Relaxed structures: R-3 BaSnF6(01-12) on I-42d SiO2(100)

1 cell of BaSnF6(01-12) on 1 of SiO2(100), with [01-1-1] along [010]; the film is strained by +0.1% and −0.3% in the plane and +0.1% along its normal. The learned potential PET-MAD placed the film on the substrate, for up to three pairs of terminations. DFT then relaxed up to 6 Å on each side of the interface, with the rest of the substrate held and the rest of the film rigid, and the same atoms of each slab alone.

The interface (6 Ba, 36 F, 32 O, 16 Si and 6 Sn atoms), relaxed in r2SCAN+rVV10:
96
Lattice="4.8856 0 0 0 7.2981 0 0 0 53.76" pbc="T T F"
O 4.088 0.757 7.248
O 1.067 2.741 7.922
Si 4.718 1.635 8.306
Si 2.17 3.279 8.885
O 3.626 2.753 9.035
O 0.542 1.015 9.684
O 1.863 4.591 9.705
O 3.744 6.358 10.362
Si 0.041 0.046 10.87
Si 2.49 5.525 10.915
O 1.292 6.47 11.405
O 4.358 0.913 12.111
O 2.968 4.554 12.103
O 1.221 2.737 12.809
Si 0 1.825 13.336
Si 2.443 3.649 13.336
O 3.664 2.737 13.863
O 0.527 0.912 14.558
O 1.916 4.561 14.558
O 3.664 6.386 15.252
Si 0 0 15.779
Si 2.443 5.474 15.779
O 1.221 6.386 16.306
O 4.359 0.912 17
O 2.97 4.561 17
O 1.221 2.737 17.695
Si 0 1.825 18.222
Si 2.443 3.649 18.222
O 3.664 2.737 18.749
O 0.527 0.912 19.443
O 1.916 4.561 19.443
O 3.664 6.386 20.137
Si 0 0 20.665
Si 2.443 5.474 20.665
O 1.221 6.389 21.193
O 4.359 0.939 21.863
O 2.954 4.571 21.903
O 1.082 2.9 22.627
Si 4.815 1.873 23.093
Si 2.386 3.702 23.144
O 3.527 2.67 23.629
O 0.512 0.955 24.281
O 2.001 4.635 24.399
O 4.092 6.068 25.053
Si 0.261 7.199 25.457
Si 2.7 5.426 25.632
O 1.698 6.685 25.971
F 4.522 0.699 26.694
O 2.934 4.522 26.903
F 4.883 2.862 28.069
F 0.289 5.789 28.209
Sn 3.846 4.413 28.656
Ba 1.486 0.815 28.893
F 2.37 3.275 29.364
F 2.798 5.887 29.526
F 3.856 1.122 30.135
F 4.568 4.152 30.5
F 0.605 6.625 31.123
F 1.172 1.902 31.454
Ba 2.07 4.461 31.903
Sn 4.511 0.8 31.98
F 2.933 7.029 32.467
F 3.558 2.307 32.806
F 4.438 4.878 33.324
F 0.307 0.396 33.78
F 1.193 2.981 34.252
F 1.823 5.525 34.624
Ba 2.679 0.813 35.139
Sn 0.236 4.463 35.139
F 3.536 3.401 35.654
F 4.163 5.944 36.027
F 0.164 1.229 36.497
F 0.918 4.045 36.953
F 1.804 6.63 37.425
F 2.434 1.876 37.797
Sn 0.847 0.814 38.312
Ba 3.29 4.462 38.312
F 4.147 7.05 38.828
F 4.775 2.295 39.201
F 0.775 4.878 39.67
F 1.53 0.396 40.127
F 2.415 2.981 40.599
F 3.055 5.546 40.98
Sn 1.474 4.477 41.463
Ba 3.891 0.814 41.579
F 4.803 3.38 42.001
F 0.514 5.955 42.337
F 1.376 1.175 43.025
F 2.144 4.111 43.298
F 3.127 6.659 43.863
F 3.631 1.954 44.193
Ba 4.503 4.447 44.556
Sn 2.11 0.81 44.85
F 0.761 6.711 45.227
F 1.233 2.464 45.511
F 3.018 0.404 46.49

The strained slab of R-3 BaSnF6(01-12) alone (6 Ba, 36 F and 6 Sn atoms), relaxed in r2SCAN+rVV10:
48
Lattice="4.8856 0 0 0 7.2981 0 0 0 33.6" pbc="T T F"
F 2.982 4.865 7.058
F 4.745 2.813 8.047
F 0.351 5.843 8.335
Sn 3.874 4.467 8.703
Ba 1.483 0.833 8.99
F 2.346 3.331 9.355
F 2.857 5.917 9.684
F 3.849 1.157 10.221
F 4.601 4.103 10.526
F 0.591 6.626 11.2
F 1.183 1.895 11.522
Ba 2.083 4.468 11.954
Sn 4.51 0.806 12.061
F 2.93 7.043 12.552
F 3.567 2.321 12.88
F 4.446 4.886 13.402
F 0.315 0.404 13.858
F 1.2 2.989 14.33
F 1.83 5.533 14.702
Ba 2.686 0.821 15.217
Sn 0.243 4.471 15.217
F 3.543 3.409 15.732
F 4.171 5.952 16.105
F 0.172 1.237 16.575
F 0.926 4.053 17.031
F 1.811 6.638 17.503
F 2.442 1.883 17.875
Sn 0.855 0.822 18.39
Ba 3.298 4.47 18.39
F 4.155 7.058 18.905
F 4.782 2.303 19.278
F 0.783 4.886 19.748
F 1.537 0.404 20.204
F 2.423 2.989 20.676
F 3.062 5.554 21.057
Sn 1.481 4.485 21.541
Ba 3.898 0.822 21.657
F 4.811 3.388 22.079
F 0.522 5.963 22.415
F 1.384 1.183 23.103
F 2.151 4.119 23.376
F 3.135 6.667 23.941
F 3.638 1.962 24.27
Ba 4.51 4.455 24.634
Sn 2.117 0.818 24.928
F 0.769 6.719 25.304
F 1.241 2.472 25.589
F 3.026 0.411 26.568
